Relaxed point defects in Sb4As2Se3 (C2/m)

Each is one defect in a periodic cell, named by the atoms that it adds and removes. Nearby atoms may have rearranged, and its site needn't be the most stable one. Unless it was free, the lattice is the bulk crystal's, which may come from another functional.

One Se vacancy (As12Sb24Se17, charge +2), loosely relaxed in r2SCAN+rVV10:
53
Lattice="1.0108 5.9661 8.9937 -1.0108 5.9661 -8.9937 -13.9998 0 -0.6903" pbc="T T T"
Sb -10.192 5.962 -8.394
Se -4.845 5.967 -7.444
Sb -14.312 5.965 -6.811
As -8.858 5.978 -5.952
As -2.023 3.992 -5.482
As -2.018 7.951 -5.489
As -12.971 5.96 -4.22
As -5.984 3.999 -3.801
As -5.974 7.926 -3.797
Sb -7.725 2.002 -3.268
Sb -7.716 9.927 -3.271
Sb -7.74 5.965 -3.22
Sb -0.75 4.022 -2.859
Sb -0.767 7.892 -2.862
Se -10.133 3.982 -2.193
Se -10.135 7.945 -2.181
Se -3.183 2.041 -1.872
Se -3.184 9.889 -1.871
Sb -11.895 1.982 -1.596
Sb -11.987 5.957 -1.555
Sb -11.905 9.937 -1.59
Sb -5.009 3.987 -1.135
Sb -5.011 7.936 -1.13
Se -13.971 3.965 -0.669
Se -13.972 7.963 -0.671
Se -6.793 2.141 -0.356
Se -6.793 9.792 -0.363
Se -7.102 5.967 -0.348
Sb -9.131 4.011 0.496
Sb -9.139 7.928 0.501
Sb -2.12 1.994 0.836
Sb -2.095 5.979 0.786
Sb -2.12 9.947 0.844
Se -10.858 1.963 1.213
Se -10.855 5.967 1.234
Se -10.861 9.965 1.231
Se -3.83 3.964 1.622
Se -3.827 7.971 1.633
Sb -13.345 3.972 2.139
Sb -13.35 7.964 2.144
Sb -6.171 2.042 2.47
Sb -6.223 5.971 2.487
Sb -6.174 9.912 2.471
As -7.914 3.973 3.132
As -7.91 7.973 3.138
As -1.14 5.966 3.302
As -12.051 3.939 4.817
As -12.043 7.969 4.799
As -4.992 5.964 5.137
Sb 0.328 5.959 6.247
Se -9.158 5.959 6.721
Sb -3.884 5.962 7.737
Se -12.985 5.966 8.262

One Se vacancy (As12Sb24Se17, charge -2), relaxed in r2SCAN+rVV10:
53
Lattice="1.0108 5.9661 8.9937 -1.0108 5.9661 -8.9937 -13.9998 0 -0.6903" pbc="T T T"
Sb -10.042 5.977 -8.448
Sb -14.581 5.971 -7.616
Se -4.901 5.97 -7.175
As -9.033 5.975 -5.871
As -1.79 4.045 -5.543
As -1.799 7.895 -5.545
As -13.074 5.967 -4.124
As -6.017 3.972 -3.853
As -6.019 7.945 -3.853
Sb -7.711 1.996 -3.205
Sb -7.695 5.959 -3.157
Sb -7.71 9.925 -3.206
Sb -0.821 3.997 -2.78
Sb -0.818 7.935 -2.785
Se -10.184 4.015 -2.241
Se -10.192 7.922 -2.249
Se -3.219 5.96 -2.096
Se -3.186 1.958 -1.915
Se -3.192 9.972 -1.926
Sb -11.894 1.848 -1.757
Sb -12.025 5.965 -1.65
Sb -11.888 10.069 -1.74
Sb -4.843 3.984 -1.215
Sb -4.839 7.94 -1.218
Se -13.999 8.097 -0.697
Se -7.002 2.019 -0.351
Se -6.997 9.915 -0.35
Se -6.999 5.966 -0.348
Se -0.004 3.836 -0.005
Sb -9.16 3.994 0.525
Sb -9.149 7.949 0.525
Sb -1.97 5.969 0.947
Sb -2.105 1.86 1.043
Sb -2.103 10.085 1.057
Se -10.81 1.96 1.222
Se -10.814 9.976 1.21
Se -10.782 5.975 1.398
Se -3.812 4.012 1.539
Se -3.818 7.919 1.536
Sb -13.181 4 2.091
Sb -13.179 7.937 2.085
Sb -6.293 2.008 2.519
Sb -6.312 5.973 2.465
Sb -6.292 9.938 2.519
As -7.99 3.987 3.157
As -7.992 7.962 3.154
As -0.928 5.966 3.425
As -12.202 4.038 4.845
As -12.213 7.889 4.843
As -4.975 5.959 5.174
Se -9.102 5.962 6.472
Sb 0.579 5.962 6.913
Sb -3.952 5.958 7.748

One Se vacancy (As12Sb24Se17, charge -3, atomic moments summing to 0.5 μB), loosely relaxed in r2SCAN+rVV10:
53
Lattice="1.0108 5.9661 8.9937 -1.0108 5.9661 -8.9937 -13.9998 0 -0.6903" pbc="T T T"
Sb -10.052 5.976 -8.456
Sb -14.612 5.97 -7.503
Se -4.901 5.973 -7.209
As -9.019 5.976 -5.88
As -1.893 4.006 -5.532
As -1.899 7.937 -5.534
As -13.044 5.965 -4.087
As -6.034 3.978 -3.844
As -6.033 7.94 -3.845
Sb -7.722 1.996 -3.205
Sb -7.721 5.961 -3.152
Sb -7.722 9.924 -3.205
Sb -0.777 3.973 -2.8
Sb -0.777 7.953 -2.802
Se -10.211 3.992 -2.212
Se -10.213 7.941 -2.216
Se -3.225 5.961 -2.122
Se -3.212 1.961 -1.973
Se -3.213 9.97 -1.983
Sb -11.937 1.798 -1.688
Sb -11.937 10.117 -1.671
Sb -11.985 5.965 -1.639
Sb -4.84 3.99 -1.223
Sb -4.832 7.934 -1.226
Se -13.999 8.108 -0.695
Se -6.999 9.92 -0.35
Se -7 2.015 -0.35
Se -7 5.966 -0.349
Se -0.002 3.825 -0.005
Sb -9.169 4 0.531
Sb -9.155 7.944 0.527
Sb -2.012 5.968 0.939
Sb -2.059 1.813 0.972
Sb -2.062 10.135 0.989
Se -10.787 1.963 1.285
Se -10.788 9.972 1.271
Se -10.776 5.973 1.422
Se -3.788 3.993 1.509
Se -3.791 7.94 1.51
Sb -13.224 3.979 2.105
Sb -13.223 7.96 2.101
Sb -6.281 2.009 2.512
Sb -6.283 5.972 2.46
Sb -6.281 9.938 2.514
As -7.972 3.994 3.147
As -7.972 7.955 3.146
As -0.958 5.968 3.388
As -12.105 3.997 4.837
As -12.109 7.927 4.833
As -4.986 5.958 5.183
Se -9.1 5.96 6.506
Sb 0.611 5.964 6.807
Sb -3.946 5.958 7.759

One As vacancy (As11Sb24Se18, charge +3), relaxed in r2SCAN+rVV10:
53
Lattice="1.0108 5.9661 8.9937 -1.0108 5.9661 -8.9937 -13.9998 0 -0.6903" pbc="T T T"
Se -14.849 5.962 -9.244
Sb -10.052 5.972 -8.414
Se -4.961 5.963 -7.517
Sb -14.465 5.959 -6.593
Sb -7.399 4.011 -6.362
As -9.191 5.974 -5.815
As -2.203 7.999 -5.45
As -2.201 3.922 -5.448
As -6.052 3.99 -3.904
As -6.058 7.946 -3.904
Sb -7.64 1.966 -3.141
Sb -7.687 5.97 -3.083
Sb -7.643 9.975 -3.135
Sb -0.908 3.746 -2.704
Sb -0.903 8.188 -2.705
Se -10.208 3.976 -2.487
Se -10.205 7.955 -2.489
Se -2.962 2.099 -2.045
Se -2.951 9.825 -2.029
Se -3.032 5.969 -1.829
Sb -11.776 1.979 -1.556
Sb -11.705 5.964 -1.642
Sb -11.773 9.952 -1.557
Sb -4.775 3.982 -1.164
Sb -4.778 7.94 -1.154
Se -6.858 1.93 -0.425
Se -6.88 5.969 -0.392
Se -6.861 9.997 -0.413
Se -0.082 3.94 0.001
Se -0.078 7.99 -0.001
Sb -8.964 3.975 0.525
Sb -8.961 7.97 0.516
Sb -2.072 5.97 0.833
Sb -1.968 2.026 0.882
Sb -1.956 9.911 0.871
Se -10.808 5.967 0.951
Se -10.789 2.037 1.088
Se -10.794 9.908 1.09
Se -3.899 3.949 1.444
Se -3.901 7.986 1.443
Sb -13.35 3.924 2.237
Sb -13.351 7.994 2.244
Sb -6.393 1.979 2.635
Sb -6.356 5.974 2.609
As -8.152 4.005 3.11
As -8.143 7.951 3.1
As -1.028 5.96 3.613
As -12.05 3.915 4.74
As -12.05 8.018 4.746
As -4.989 5.964 5.053
Sb 0.33 5.966 6.028
Se -9.156 5.969 6.613
Sb -3.948 5.959 8.068

One As vacancy (As11Sb24Se18, charge -3), relaxed in r2SCAN+rVV10:
53
Lattice="1.0108 5.9661 8.9937 -1.0108 5.9661 -8.9937 -13.9998 0 -0.6903" pbc="T T T"
Se -14.872 5.997 -9.575
Sb -9.999 5.932 -8.542
Se -4.825 6.016 -7.184
Sb -14.33 5.723 -6.479
As -9.019 5.967 -5.89
As -2.235 3.834 -5.504
As -1.984 7.86 -5.372
As -6.053 7.946 -3.909
As -5.994 3.983 -3.826
Sb -14.186 4.289 -3.732
Sb -7.731 1.99 -3.254
Sb -7.74 9.954 -3.285
Sb -7.718 5.971 -3.23
Sb -0.585 7.958 -2.502
Se -10.101 7.956 -2.29
Se -10.083 3.982 -2.175
Sb -12.423 5.937 -2.162
Se -3.183 9.896 -2.184
Se -3.188 5.961 -2.085
Se -3.211 2.021 -2.048
Sb -11.82 9.949 -1.576
Sb -11.882 2.032 -1.401
Sb -4.776 7.958 -1.362
Sb -4.884 3.964 -1.318
Se -13.955 4.017 -0.613
Se -7.015 1.976 -0.391
Se -7.079 5.981 -0.383
Se -7.046 9.952 -0.333
Se -0.078 8.059 0.151
Sb -9.176 4.065 0.396
Sb -9.242 7.9 0.411
Sb -2.043 5.94 1.013
Sb -2.034 9.942 0.954
Sb -2.09 1.933 1.136
Se -10.905 1.971 1.148
Se -10.87 5.976 1.237
Se -10.852 9.955 1.203
Se -3.838 7.983 1.512
Se -3.782 3.951 1.756
Sb -13.312 3.915 2.187
Sb -13.346 7.891 2.339
Sb -6.307 5.968 2.414
Sb -6.316 9.946 2.385
Sb -6.27 1.996 2.456
As -7.963 4.007 3.148
As -7.963 7.969 3.103
As -1.067 5.88 3.543
As -11.893 7.956 4.722
As -12.05 4.035 4.931
As -4.95 5.978 5.135
Sb 0.369 6.076 6.413
Se -9.122 5.983 6.721
Sb -3.856 5.977 7.642

One As vacancy (As11Sb24Se18, charge +1), loosely relaxed in r2SCAN+rVV10:
53
Lattice="1.0108 5.9661 8.9937 -1.0108 5.9661 -8.9937 -13.9998 0 -0.6903" pbc="T T T"
Sb -10.125 5.956 -8.445
Se -4.949 5.937 -7.504
Sb -14.272 5.797 -6.438
As -9.017 5.965 -5.857
As -2.106 3.868 -5.413
As -2.007 7.861 -5.372
As -5.986 3.956 -3.848
As -6.008 7.984 -3.833
Sb -7.69 1.976 -3.221
Sb -0.593 4.189 -3.15
Sb -7.691 5.966 -3.188
Sb -7.716 9.963 -3.178
Sb -0.948 8.23 -2.81
Se -10.106 3.979 -2.271
Se -10.139 7.945 -2.304
Se -3.17 5.956 -1.949
Se -2.953 9.865 -1.905
Se -3.139 1.979 -1.821
Sb -11.963 2.006 -1.605
Sb -11.945 9.978 -1.561
Sb -11.745 5.956 -1.543
Sb -4.898 4.021 -1.211
Sb -4.903 7.892 -1.199
Se -6.926 1.947 -0.359
Se -6.944 5.969 -0.394
Se -7.013 9.943 -0.32
Se -0.082 3.924 0.033
Se -0.032 7.976 0.074
Sb -9.117 3.911 0.536
Sb -9.031 8.025 0.479
Sb -2.088 1.986 0.845
Sb -2.097 9.94 0.793
Sb -2.05 5.943 0.887
Se -10.932 5.955 1.027
Se -10.821 1.992 1.267
Se -10.79 9.931 1.252
Se -3.849 3.953 1.543
Se -3.849 7.97 1.515
Sb -13.338 3.884 2.102
Sb -13.36 7.898 2.119
Sb -6.255 1.963 2.523
Sb -6.252 5.963 2.516
Sb -6.305 9.921 2.521
As -7.958 3.98 3.12
As -8.021 7.906 3.122
As -1.034 5.892 3.478
As -11.867 8.08 4.738
As -12.08 4.047 4.853
As -4.986 5.956 5.13
Sb 0.364 6.162 6.193
Se -9.204 5.979 6.707
Sb -3.936 6.06 7.861
Se -12.929 5.975 8.285

One As vacancy (As11Sb24Se18, charge -1), loosely relaxed in r2SCAN+rVV10:
53
Lattice="1.0108 5.9661 8.9937 -1.0108 5.9661 -8.9937 -13.9998 0 -0.6903" pbc="T T T"
Sb -10.15 5.892 -8.558
Se -4.813 5.957 -7.181
Sb -14.246 5.732 -6.451
As -8.947 5.947 -5.878
As -2.14 3.825 -5.484
As -1.898 7.853 -5.432
As -5.919 3.966 -3.865
As -5.98 7.941 -3.878
Sb -14.122 4.575 -3.638
Sb -7.694 5.949 -3.305
Sb -7.693 9.943 -3.295
Sb -1.061 8.298 -2.773
Se -3.122 9.861 -2.259
Se -10.183 7.899 -2.248
Se -10.113 3.979 -2.146
Se -3.2 5.946 -2.013
Se -3.238 2.019 -1.844
Sb -12.132 5.803 -1.685
Sb -11.944 1.955 -1.509
Sb -12.041 9.911 -1.537
Sb -4.973 4.031 -1.299
Sb -4.854 7.93 -1.344
Se -13.883 0.033 -0.649
Se -13.965 3.917 -0.579
Se -6.954 1.922 -0.366
Se -7.027 5.982 -0.366
Se -7.077 9.942 -0.345
Se -0.025 7.901 -0.031
Sb -9.237 7.91 0.344
Sb -9.231 3.993 0.485
Sb -2.185 1.931 1.003
Sb -2.072 5.924 0.984
Sb -2.1 9.949 1.045
Se -10.891 1.961 1.203
Se -10.841 9.907 1.245
Se -10.797 5.941 1.349
Se -3.79 7.945 1.641
Se -3.778 3.935 1.741
Sb -13.247 3.907 2.118
Sb -13.317 7.913 2.155
Sb -6.294 9.917 2.343
Sb -6.231 1.946 2.421
Sb -6.266 5.951 2.351
As -7.877 3.954 3.115
As -7.924 7.921 3.079
As -0.968 5.899 3.496
As -11.85 8.199 4.744
As -12.143 4.135 4.918
As -4.891 5.967 5.151
Sb -6.678 7.946 5.614
Sb 0.352 6.285 6.314
Se -9.144 5.931 6.786
Sb -4.053 6.075 7.755

One Sb vacancy (As12Sb23Se18, charge -3), loosely relaxed in r2SCAN+rVV10:
53
Lattice="1.0108 5.9661 8.9937 -1.0108 5.9661 -8.9937 -13.9998 0 -0.6903" pbc="T T T"
Se -4.838 5.968 -7.371
Sb -14.283 5.969 -6.877
As -8.917 5.974 -5.877
As -1.997 4.003 -5.532
As -2.011 7.938 -5.549
As -13.024 5.955 -4.154
As -5.983 3.941 -3.855
As -5.964 7.981 -3.838
Sb -7.736 5.963 -3.38
Sb -7.704 1.994 -3.179
Sb -7.706 9.928 -3.187
Sb -0.743 3.964 -2.812
Sb -0.733 7.956 -2.809
Se -10.113 3.98 -2.204
Se -10.124 7.938 -2.226
Se -3.225 1.997 -1.959
Se -3.222 5.965 -2.012
Se -3.214 9.923 -1.921
Sb -11.934 5.96 -1.546
Sb -11.763 1.901 -1.438
Sb -11.756 10.007 -1.445
Sb -4.978 3.982 -1.221
Sb -5.004 7.935 -1.21
Se -13.962 11.924 -0.692
Se -7.014 1.96 -0.354
Se -7.039 5.963 -0.313
Se -7.016 9.969 -0.347
Se -0.007 3.97 -0.026
Se -0.004 7.957 -0.036
Sb -9.157 3.895 0.559
Sb -9.14 8.047 0.561
Sb -2.029 5.971 0.843
Sb -2.087 2.006 0.873
Sb -2.11 9.927 0.882
Se -10.882 1.936 1.113
Se -10.877 10.001 1.101
Se -10.862 5.969 1.243
Se -3.795 3.984 1.605
Se -3.788 7.946 1.643
Sb -13.262 3.981 2.206
Sb -13.263 7.951 2.212
Sb -6.256 1.971 2.426
Sb -6.298 5.966 2.392
Sb -6.258 9.96 2.429
As -7.945 3.957 3.128
As -7.958 7.975 3.122
As -1.055 5.969 3.485
As -12.048 3.961 4.779
As -12.048 7.952 4.785
As -4.997 5.96 5.191
Sb 0.284 5.959 6.134
Se -9.101 5.958 6.717
Sb -3.967 5.963 7.775

One interstitial Se atom (As12Sb24Se19, charge -2), relaxed in r2SCAN+rVV10:
55
Lattice="1.0108 5.9661 8.9937 -1.0108 5.9661 -8.9937 -13.9998 0 -0.6903" pbc="T T T"
Sb -10.032 6.006 -8.503
Se -4.802 6 -7.329
Sb -14.293 5.943 -6.797
As -9.039 5.946 -5.833
As -2.029 3.975 -5.493
As -2.013 7.927 -5.511
Se -11.004 3.978 -5.015
As -12.946 5.91 -4.211
As -5.981 3.98 -3.848
As -6.003 7.925 -3.835
Sb -7.725 9.944 -3.289
Sb -7.712 2.013 -3.228
Sb -7.715 5.942 -3.227
Sb -0.674 3.975 -2.809
Sb -0.759 7.965 -2.78
Se -10.108 7.937 -2.239
Se -10.093 3.969 -2.071
Se -3.205 1.954 -2.017
Se -3.187 5.991 -1.991
Se -3.129 9.936 -1.996
Sb -11.973 1.949 -1.526
Sb -11.975 5.999 -1.523
Sb -11.814 9.944 -1.516
Sb -4.888 3.971 -1.275
Sb -4.891 7.959 -1.28
Se -13.939 3.975 -0.723
Se -13.989 7.986 -0.668
Se -6.998 2.026 -0.375
Se -7.003 5.934 -0.369
Se -7.054 9.945 -0.314
Se 0.002 11.896 0.029
Sb -9.179 3.977 0.481
Sb -9.011 7.924 0.491
Sb -2.098 1.998 0.937
Sb -2.104 5.964 0.935
Sb -2.103 9.95 0.93
Se -10.9 9.95 1.035
Se -10.892 1.97 1.206
Se -10.89 5.986 1.197
Se -3.868 3.987 1.643
Se -3.807 7.931 1.646
Sb -13.283 7.979 2.192
Sb -13.271 3.977 2.256
Sb -6.228 2.008 2.434
Sb -6.235 5.959 2.438
Sb -6.321 9.948 2.467
As -7.889 3.987 3.144
As -8.056 8.015 3.175
As -0.993 5.996 3.491
As -12.094 3.968 4.813
As -11.952 7.981 4.795
As -4.986 5.994 5.165
Sb 0.246 5.95 6.215
Se -9.091 5.985 6.751
Sb -3.88 5.957 7.71

One interstitial As atom (As13Sb24Se18, charge +1), relaxed in r2SCAN+rVV10:
55
Lattice="1.0108 5.9661 8.9937 -1.0108 5.9661 -8.9937 -13.9998 0 -0.6903" pbc="T T T"
Sb -10.157 6.047 -8.483
Se -4.934 6.054 -7.528
Sb -14.282 5.989 -6.973
As -9.068 5.864 -5.785
As -1.982 4.035 -5.539
As -1.912 7.989 -5.517
As -10.935 4.115 -5.05
As -12.861 5.962 -4.303
As -6.068 7.999 -3.862
As -5.99 3.976 -3.819
Sb -7.744 2.017 -3.173
Sb -7.727 5.966 -3.199
Sb -7.72 9.988 -3.101
Sb -0.655 4.035 -3.028
Sb -0.691 8.074 -3.009
Se -10.208 4.055 -2.412
Se -10.168 7.997 -2.289
Se -3.085 2.017 -1.852
Se -3.053 9.932 -1.918
Se -3.147 6.011 -1.809
Sb -11.968 6.052 -1.68
Sb -11.96 9.97 -1.661
Sb -11.986 2.046 -1.637
Sb -5.004 4.011 -1.195
Sb -4.968 7.993 -1.176
Se -6.937 5.962 -0.367
Se -6.989 1.982 -0.322
Se -6.977 9.995 -0.325
Se -0.043 0.049 -0.041
Se -0.058 4.035 -0.047
Se -0.127 7.997 -0.005
Sb -9.106 7.94 0.537
Sb -9.135 4.024 0.63
Sb -2.176 2.061 0.75
Sb -2.119 9.969 0.739
Sb -2.226 5.994 0.792
Se -10.823 2.032 1.317
Se -10.829 6.01 1.287
Se -10.793 9.943 1.367
Se -3.931 7.988 1.504
Se -3.949 3.967 1.637
Sb -13.3 4.016 1.968
Sb -13.328 7.992 2.021
Sb -6.29 9.939 2.527
Sb -6.344 2.114 2.568
Sb -6.264 5.947 2.551
As -8.086 4.052 3.156
As -7.991 7.998 3.164
As -0.945 5.975 3.48
As -11.894 8.043 4.739
As -11.863 4.019 4.78
As -5.056 5.988 5.136
Sb 0.351 5.981 5.975
Se -9.174 6.01 6.75
Sb -3.855 5.999 7.834

One interstitial As atom (As13Sb24Se18, charge +3), loosely relaxed in r2SCAN+rVV10:
55
Lattice="1.0108 5.9661 8.9937 -1.0108 5.9661 -8.9937 -13.9998 0 -0.6903" pbc="T T T"
Sb -10.131 5.949 -8.433
Se -4.902 5.963 -7.546
Sb -14.28 5.937 -6.861
Sb -7.361 7.932 -6.318
As -9.174 6.031 -5.761
As -2.027 7.926 -5.58
As -1.972 3.94 -5.511
As -11.097 7.829 -4.835
As -13.065 6.03 -4.209
As -6.139 3.904 -3.845
As -6.083 7.921 -3.795
Sb -7.753 5.942 -3.067
Sb -7.749 1.947 -2.967
Sb -7.734 9.916 -3.045
Sb -0.747 3.842 -2.922
Sb -0.819 7.925 -2.84
Se -10.192 7.903 -2.478
Se -10.233 3.944 -2.342
Se -3.121 1.977 -2.029
Se -3.137 5.931 -1.818
Se -3.14 9.912 -1.847
Sb -11.911 1.953 -1.645
Sb -11.929 5.857 -1.505
Sb -11.942 9.961 -1.519
Sb -4.858 3.913 -1.136
Sb -4.914 7.92 -1.104
Se -13.994 4.001 -0.77
Se -13.989 11.842 -0.757
Se -6.969 1.945 -0.313
Se -6.987 5.912 -0.299
Se -6.968 9.946 -0.298
Se -0.066 7.916 -0.024
Sb -9.083 3.937 0.58
Sb -9.047 7.926 0.571
Sb -2.124 5.962 0.827
Sb -2.094 9.903 0.813
Sb -2.085 1.961 0.856
Se -10.855 5.931 1.207
Se -10.87 9.914 1.208
Se -10.87 1.96 1.294
Se -3.912 3.905 1.457
Se -3.941 7.942 1.534
Sb -13.284 3.946 2.127
Sb -13.29 7.922 2.065
Sb -6.427 5.97 2.711
Sb -6.46 9.873 2.738
As -8.143 3.893 3.22
As -8.254 7.912 3.157
As -0.965 5.949 3.489
As -12.063 3.852 4.78
As -11.969 7.894 4.779
As -5.105 5.964 5.16
Sb 0.263 5.963 6.069
Se -9.207 5.924 6.683
Sb -3.841 5.949 7.849

One interstitial As atom (As13Sb24Se18, charge -1), relaxed in r2SCAN+rVV10:
55
Lattice="1.0108 5.9661 8.9937 -1.0108 5.9661 -8.9937 -13.9998 0 -0.6903" pbc="T T T"
Sb -10.082 5.994 -8.649
Se -4.793 5.964 -7.246
Sb -14.428 5.795 -6.746
As -8.945 5.949 -5.829
As -2.224 3.873 -5.519
As -2.09 7.855 -5.384
As -12.798 4.869 -4.799
As -12.188 7.123 -4.172
As -5.869 3.997 -3.868
As -5.918 7.942 -3.908
Sb -7.595 2.003 -3.308
Sb -7.651 5.958 -3.342
Sb -7.615 9.95 -3.323
Sb -0.563 8.079 -2.752
Sb -0.786 3.905 -2.678
Se -10.064 4.006 -2.193
Se -3.295 9.878 -2.103
Se -3.314 2.02 -1.993
Se -3.258 5.983 -2.036
Se -9.898 8.005 -1.987
Sb -11.793 6.134 -1.644
Sb -11.925 2.071 -1.438
Sb -4.932 7.942 -1.355
Sb -11.913 9.989 -1.419
Sb -4.935 4.01 -1.312
Se -13.907 4.024 -0.736
Se -13.921 7.997 -0.725
Se -13.931 11.895 -0.736
Se -7.098 1.987 -0.313
Se -7.121 9.949 -0.287
Se -7.179 5.987 -0.236
Sb -9.199 4.054 0.495
Sb -9.115 7.943 0.574
Sb -2.129 5.955 0.997
Sb -2.178 9.904 0.978
Se -11.018 1.978 1.115
Sb -2.097 1.972 1.064
Se -11.005 9.984 1.086
Se -10.865 5.992 1.326
Se -3.768 3.946 1.725
Se -3.851 7.904 1.662
Sb -13.391 3.922 2.286
Sb -13.414 7.89 2.277
Sb -6.306 1.972 2.377
Sb -6.349 5.951 2.419
Sb -6.289 9.932 2.401
As -7.974 3.934 3.185
As -7.924 7.976 3.255
As -1.152 5.898 3.516
As -12.113 4.196 4.777
As -12.214 7.865 4.813
As -4.852 5.966 5.137
Sb 0.142 5.976 6.33
Se -9.038 6.003 6.817
Sb -3.931 5.936 7.694

One interstitial As atom (As13Sb24Se18, charge -3), loosely relaxed in r2SCAN+rVV10:
55
Lattice="1.0108 5.9661 8.9937 -1.0108 5.9661 -8.9937 -13.9998 0 -0.6903" pbc="T T T"
Sb -10.292 5.806 -8.314
Se -4.73 5.953 -7.266
Sb -14.324 5.987 -6.96
As -10.289 3.93 -6.321
As -2.023 7.95 -5.653
As -1.997 3.981 -5.617
As -8.729 6.211 -5.49
As -13.046 5.946 -4.275
As -5.92 3.979 -3.7
As -5.803 7.965 -3.655
Sb -7.566 6.008 -3.071
Sb -7.539 9.944 -3.054
Sb -7.567 1.957 -3.047
Sb -0.767 7.95 -2.967
Sb -0.765 3.977 -2.917
Se -10.21 7.937 -2.603
Se -10.172 3.977 -2.415
Se -3.249 2 -1.956
Sb -11.876 9.942 -2.03
Se -3.236 5.969 -1.933
Se -3.177 9.955 -1.918
Sb -11.852 1.964 -1.718
Sb -11.856 5.978 -1.729
Sb -4.955 3.978 -1.133
Sb -4.923 7.981 -1.102
Se -14.012 7.981 -0.886
Se -6.997 9.948 -0.356
Se -0.048 3.979 -0.207
Se -6.904 1.9 -0.023
Se -6.922 6.068 -0.041
Sb -9.034 3.976 0.643
Sb -9.299 8.112 0.638
Se -11.308 9.955 0.589
Sb -2.059 1.967 0.764
Sb -2.065 6.002 0.772
Sb -2.098 9.951 0.838
Se -10.839 2.004 1.264
Se -10.83 5.948 1.268
Se -3.639 3.983 1.663
Se -3.722 7.971 1.733
Sb -13.314 3.984 1.999
Sb -13.307 7.945 2.043
Sb -6.113 2.122 2.594
Sb -6.116 5.84 2.576
Sb -6.448 9.941 2.614
As -7.966 3.984 3.164
As -1.007 5.989 3.356
As -7.707 7.71 3.531
As -12.142 3.978 4.484
As -12.034 7.979 4.717
As -4.803 5.964 5.335
Sb 0.244 5.973 6.023
Se -9.191 5.984 6.401
Sb -3.91 5.948 7.886
Se -13.001 5.951 8.119

One interstitial Sb atom (As12Sb25Se18, charge +3), relaxed in r2SCAN+rVV10:
55
Lattice="1.0108 5.9661 8.9937 -1.0108 5.9661 -8.9937 -13.9998 0 -0.6903" pbc="T T T"
Sb -10.15 6.008 -8.539
Se -4.928 5.96 -7.514
Sb -14.321 5.971 -6.92
As -8.988 5.917 -5.835
As -2.011 3.98 -5.573
As -1.982 7.983 -5.521
Sb -11.034 3.988 -5.009
As -13.073 5.908 -4.203
As -6.033 3.976 -3.794
As -6.076 7.977 -3.839
Sb -7.759 1.991 -3.179
Sb -7.759 5.969 -3.173
Sb -7.749 9.944 -3.075
Sb -0.745 8.037 -2.991
Sb -0.835 3.97 -2.935
Se -10.174 3.973 -2.326
Se -10.2 7.941 -2.258
Se -3.141 9.939 -1.931
Se -3.17 2 -1.823
Se -3.176 5.963 -1.828
Sb -12.004 9.944 -1.648
Sb -11.995 1.963 -1.542
Sb -11.991 5.983 -1.53
Sb -4.987 3.977 -1.194
Sb -4.958 7.957 -1.194
Se -7.035 1.964 -0.29
Se -7.038 5.996 -0.298
Se -7.016 9.944 -0.334
Se -0.03 7.922 -0.065
Se -0.074 3.98 -0.036
Sb -9.143 7.93 0.447
Sb -9.122 3.98 0.602
Sb -2.186 2.013 0.803
Sb -2.182 5.958 0.805
Sb -2.164 9.946 0.809
Se -10.856 1.983 1.264
Se -10.866 5.979 1.252
Se -10.895 9.953 1.274
Se -3.91 7.956 1.493
Se -3.914 3.978 1.622
Sb -13.322 3.979 1.986
Sb -13.31 7.95 2.067
Sb -6.242 9.952 2.516
Sb -6.325 2.087 2.569
Sb -6.327 5.9 2.575
As -8.122 3.988 3.158
As -7.971 8.02 3.161
As -0.973 5.948 3.467
As -11.914 3.975 4.771
As -12.055 8 4.791
As -5.07 5.939 5.146
Sb 0.261 5.869 6.009
Se -9.198 5.979 6.727
Sb -3.939 5.952 7.801
Se 0.981 5.995 8.924

Se in place of one Sb atom (As12Sb23Se19, charge +1), loosely relaxed in r2SCAN+rVV10:
54
Lattice="1.0108 5.9661 8.9937 -1.0108 5.9661 -8.9937 -13.9998 0 -0.6903" pbc="T T T"
Sb -10.243 5.951 -8.508
Se -4.857 5.971 -7.308
Se -14.506 5.969 -6.829
As -8.916 5.982 -5.805
As -1.893 4.104 -5.428
As -1.899 7.843 -5.449
As -12.851 5.958 -4.151
As -5.836 3.969 -3.852
As -5.844 7.953 -3.868
Sb -7.63 1.986 -3.349
Sb -7.607 5.964 -3.336
Sb -7.631 9.938 -3.349
Sb -0.608 3.968 -2.936
Sb -0.6 7.955 -2.927
Se -10.131 3.999 -2.124
Se -10.158 7.943 -2.111
Se -3.185 5.965 -1.884
Se -3.165 1.982 -1.804
Se -3.15 9.946 -1.807
Sb -12.031 5.968 -1.552
Sb -11.977 1.969 -1.535
Sb -12.02 9.94 -1.54
Sb -5.013 3.992 -1.265
Sb -4.994 7.929 -1.284
Se -7.059 1.98 -0.312
Se -7.064 5.969 -0.324
Se -7.079 9.96 -0.299
Se -0.014 3.956 0.05
Se -0.02 7.967 0.016
Sb -9.27 3.993 0.481
Sb -9.282 7.967 0.512
Sb -2.249 1.987 0.799
Sb -2.262 9.966 0.788
Sb -2.2 5.981 0.886
Se -10.931 1.993 1.269
Se -10.856 5.968 1.43
Se -10.866 9.944 1.379
Se -3.779 3.962 1.731
Se -3.799 7.99 1.71
Sb -13.293 3.965 2.035
Sb -13.271 7.973 2.077
Sb -6.267 5.972 2.342
Sb -6.29 1.991 2.352
Sb -6.294 9.962 2.352
As -7.88 4 3.166
As -7.876 7.951 3.162
As -0.967 5.975 3.427
As -11.808 3.937 4.821
As -11.846 7.991 4.76
As -4.848 5.96 5.153
Sb 0.458 5.965 6.043
Se -9.1 5.949 6.877
Sb -4.08 5.966 7.775
Se 0.91 5.991 8.708
